Relaxed structures from a DFT study of the reaction CH3OH* → CH3* + OH* on Mo(110) precovered with 10.7 F per nm²

They can include metastable forms and reference structures, such as a clean host or a free molecule. Learned potentials proposed many of the starting structures, and made any amorphous part.

A slab (F12Mo64), relaxed in rev-vdW-DF2 with the first 32 atoms held:
76
Lattice="10.9074 0 0 -3.6358 10.2836 0 0 0 22.5" pbc="T T F"
Mo 0 0 6
Mo 2.727 0 6
Mo 5.454 0 6
Mo 8.181 0 6
Mo -0.909 2.571 6
Mo 1.818 2.571 6
Mo 4.545 2.571 6
Mo 7.272 2.571 6
Mo -1.818 5.142 6
Mo 0.909 5.142 6
Mo 3.636 5.142 6
Mo 6.363 5.142 6
Mo -2.727 7.713 6
Mo 0 7.713 6
Mo 2.727 7.713 6
Mo 5.454 7.713 6
Mo 0.909 1.285 8.226
Mo 3.636 1.285 8.226
Mo 6.363 1.285 8.226
Mo 9.089 1.285 8.226
Mo 0 3.856 8.226
Mo 2.727 3.856 8.226
Mo 5.454 3.856 8.226
Mo 8.181 3.856 8.226
Mo -0.909 6.427 8.226
Mo 1.818 6.427 8.226
Mo 4.545 6.427 8.226
Mo 7.272 6.427 8.226
Mo -1.818 8.998 8.226
Mo 0.909 8.998 8.226
Mo 3.636 8.998 8.226
Mo 6.363 8.998 8.226
Mo -0.911 2.578 10.437
Mo 1.822 2.587 10.443
Mo 4.565 2.572 10.418
Mo -2.718 7.708 10.398
Mo 2.752 7.703 10.439
Mo 5.455 -0.001 10.47
Mo 7.273 2.567 10.456
Mo -1.796 5.117 10.503
Mo 0.923 5.133 10.505
Mo 6.369 5.124 10.479
Mo 3.628 5.156 10.475
Mo 0.015 7.709 10.473
Mo 5.477 7.707 10.495
Mo -3.612 10.27 10.488
Mo -0.892 10.277 10.493
Mo 4.557 10.279 10.479
Mo -0.997 6.457 12.549
Mo 9.085 1.218 12.583
Mo 0.82 1.304 12.587
Mo 3.624 1.337 12.615
Mo 6.395 1.291 12.641
Mo 2.829 3.694 12.628
Mo 5.421 3.901 12.621
Mo 7.334 6.385 12.625
Mo 3.639 9.024 12.62
Mo 8.289 3.757 12.677
Mo 4.501 6.341 12.722
Mo 1.861 6.508 12.692
Mo 1.087 8.849 12.681
Mo 6.591 8.84 12.665
Mo -1.767 8.895 12.684
Mo 0.031 3.706 12.782
F 2.136 0.497 14.021
F 0.323 5.763 14.023
F 10.319 0.334 14.081
F 7.631 0.413 14.102
F 4.877 0.512 14.076
F 6.623 3.007 14.112
F 5.939 5.608 14.134
F 4.958 8.178 14.051
F -0.34 8.519 14.231
F 1.592 3.586 14.291
F 3.111 6.169 14.323
F 9.539 3.672 14.371
